Relaxed surfaces of Lu3GaN (Pm-3m)

Miller indices refer to the conventional cell with roughly a = 4.7 Å. A slab's termination, or an adsorbate's site, needn't be the most stable one. Unless it was free, the lattice is the bulk crystal's, which may come from another functional.

A (100) slab (6 Ga, 18 Lu and 6 N atoms), relaxed in r2SCAN with the first 10 atoms held:
30
Lattice="6.4759 0 0 0 6.4759 0 0 0 26.688" pbc="T T F"
Ga 0 0 12.199
Lu 3.238 0 12.199
Lu 0 3.238 12.199
Ga 3.238 3.238 12.199
N 3.238 0 14.489
Lu 1.619 1.619 14.489
Lu 4.857 1.619 14.489
N 0 3.238 14.489
Lu 1.619 4.857 14.489
Lu 4.857 4.857 14.489
Lu 3.238 0 7.585
Lu 0 3.238 7.585
Ga 0 0 7.935
Ga 3.238 3.238 7.935
N 3.238 0 9.872
Lu 1.614 1.614 9.871
Lu 4.852 1.624 9.871
N 0 3.238 9.872
Lu 1.624 4.852 9.871
Lu 4.862 4.862 9.871
Ga 0 0 16.73
Ga 3.238 3.238 16.73
Lu 3.238 0 16.814
Lu 0 3.238 16.814
N 3.238 0 19.063
N 0 3.238 19.063
Lu 5.137 1.339 19.198
Lu 1.899 1.899 19.198
Lu 4.577 4.577 19.198
Lu 1.339 5.137 19.198

A (110) slab (5 Ga, 15 Lu and 5 N atoms), relaxed in r2SCAN:
25
Lattice="4.5792 0 0 0 6.4759 0 0 0 31.4299" pbc="T T F"
Lu 2.29 1.904 7.916
Lu 0 6.321 9.046
N 2.29 0.103 9.191
Ga 0 3.071 9.444
Lu 2.29 4.628 10.561
Lu 2.29 1.427 11.018
Ga 0 0.009 12.514
Lu 0 3.28 12.483
N 2.29 3.266 12.46
Lu 2.29 4.967 14.012
Lu 2.29 1.726 14.157
Lu 0 0.031 15.715
N 2.29 0.036 15.715
Ga 0 3.286 15.715
Lu 2.29 1.726 17.273
Lu 2.29 4.967 17.418
Ga 0 0.009 18.916
Lu 0 3.28 18.946
N 2.29 3.266 18.97
Lu 2.29 1.427 20.411
Lu 2.29 4.628 20.869
Ga 0 3.071 21.985
N 2.29 0.103 22.239
Lu 0 6.321 22.384
Lu 2.29 1.904 23.514

A (210) slab (12 Ga, 36 Lu and 12 N atoms), relaxed in r2SCAN:
60
Lattice="9.1584 0 0 0 10.2394 0 0 0 27.5272" pbc="T T F"
Lu 1.817 0.976 7.596
Ga 9.147 6.025 7.974
Lu 8.94 8.946 8.102
Lu 2.289 4.097 8.623
N 2.277 9.388 8.632
Lu 7.02 3.879 8.703
N 6.846 9.169 8.745
Lu 4.654 9.563 8.743
Lu 2.309 7.225 9.431
Lu 6.801 7.128 9.54
Ga 4.547 2.151 9.778
Ga 0.108 2.149 9.906
Lu 7.167 0.168 10.519
N 2.322 5.149 10.646
N 6.877 5.056 10.637
Lu 4.594 5.065 10.734
Lu 0.032 5.157 10.676
Lu 2.055 10.221 10.71
Ga 4.566 8.207 11.651
Lu 2.288 3.091 11.766
Lu 6.942 3.094 11.834
Ga 0.01 8.191 11.77
Lu 4.609 0.957 12.588
Lu 2.237 6.262 12.647
Lu 6.978 6.158 12.69
N 2.318 1.025 12.785
N 6.905 1.019 12.753
Lu 0.033 1.065 12.943
Ga 4.617 4.076 13.742
Lu 6.912 9.182 13.655
Ga 0.038 4.115 13.785
Lu 2.333 9.249 13.872
Lu 4.612 7.126 14.584
N 6.897 7.166 14.742
Lu 2.399 2.033 14.837
N 2.326 7.173 14.775
Lu 6.816 1.93 14.88
Lu 0.03 7.235 14.939
Lu 2.363 5.097 15.693
Ga 4.59 0.001 15.757
Lu 6.867 5.1 15.762
Ga 9.145 10.224 15.876
Lu 0.015 3.127 16.793
Lu 6.634 8.21 16.817
Lu 4.611 3.034 16.851
N 6.901 3.043 16.881
N 2.298 3.136 16.89
Lu 2.588 8.023 17.008
Ga 4.687 6.043 17.621
Ga 9.127 6.041 17.75
Lu 2.222 1.063 17.988
Lu 6.888 0.967 18.096
Lu 2.44 4.312 18.824
Lu 0.075 8.868 18.784
N 2.267 9.262 18.782
Lu 6.869 4.095 18.904
N 6.856 9.043 18.895
Lu 4.361 9.485 19.425
Ga 4.568 2.166 19.553
Lu 6.397 7.215 19.932

A (310) slab (16 Ga, 48 Lu and 16 N atoms), relaxed in r2SCAN:
80
Lattice="9.1584 0 0 0 14.4807 0 0 0 26.8245" pbc="T T F"
Lu 2.29 0.737 7.729
Lu 2.29 7.43 7.69
Lu 4.691 13.138 8.264
Lu 9.047 13.138 8.264
N 2.29 13.144 8.379
N 6.869 12.989 8.499
Ga 0.107 5.808 8.7
Ga 4.473 5.808 8.7
Lu 2.29 10.885 8.822
Lu 2.29 3.855 8.978
Lu 6.869 3.463 9.05
Lu 6.869 10.932 9.212
Lu 4.61 8.651 9.613
Lu 9.127 8.651 9.613
N 2.29 8.658 9.693
N 6.869 8.734 9.844
Ga 0.086 1.432 9.897
Ga 4.493 1.432 9.897
Lu 6.869 6.471 10.208
Lu 6.869 14.093 10.388
Lu 2.29 13.61 10.585
Lu 2.29 6.559 10.737
N 6.869 4.308 11.148
Lu 0.003 4.319 11.218
Lu 4.576 4.319 11.218
Ga 0.026 11.594 11.213
Ga 4.553 11.594 11.213
N 2.29 4.321 11.299
Lu 2.29 2.11 11.837
Lu 2.29 9.591 11.82
Lu 6.869 9.219 11.99
Lu 6.869 2.228 12.131
N 6.869 0.013 12.733
Ga 0 7.258 12.706
Ga 4.579 7.258 12.706
N 2.29 14.459 12.736
Lu 4.581 14.472 12.736
Lu 9.156 14.472 12.736
Lu 6.869 12.259 13.185
Lu 6.869 5.261 13.301
Lu 2.29 4.876 13.523
Lu 2.29 12.358 13.639
Ga 0 2.879 14.118
Ga 4.579 2.879 14.118
Lu 0.002 10.145 14.088
N 2.29 10.124 14.092
Lu 4.577 10.145 14.088
N 6.869 10.159 14.089
Lu 2.29 7.908 14.693
Lu 2.29 0.918 14.835
Lu 6.869 0.545 15.004
Lu 6.869 8.027 14.987
N 6.869 5.816 15.525
Lu 4.582 5.818 15.606
Lu 9.155 5.818 15.606
Ga 4.606 13.023 15.612
Ga 9.132 13.023 15.612
N 2.29 5.828 15.677
Lu 6.869 3.577 16.087
Lu 6.869 11.007 16.239
Lu 2.29 10.524 16.437
Lu 2.29 3.666 16.617
Ga 4.665 8.704 16.928
Ga 9.072 8.704 16.928
N 2.29 1.402 16.981
N 6.869 1.478 17.131
Lu 0.031 1.486 17.212
Lu 4.548 1.486 17.212
Lu 2.29 13.685 17.612
Lu 6.869 6.281 17.846
Lu 2.29 6.673 17.774
Lu 6.869 13.732 18.002
Ga 4.686 4.329 18.124
Ga 9.052 4.329 18.124
N 2.29 11.628 18.326
N 6.869 11.474 18.446
Lu 0.111 11.479 18.561
Lu 4.468 11.479 18.561
Lu 6.869 2.706 19.134
Lu 6.869 9.4 19.095
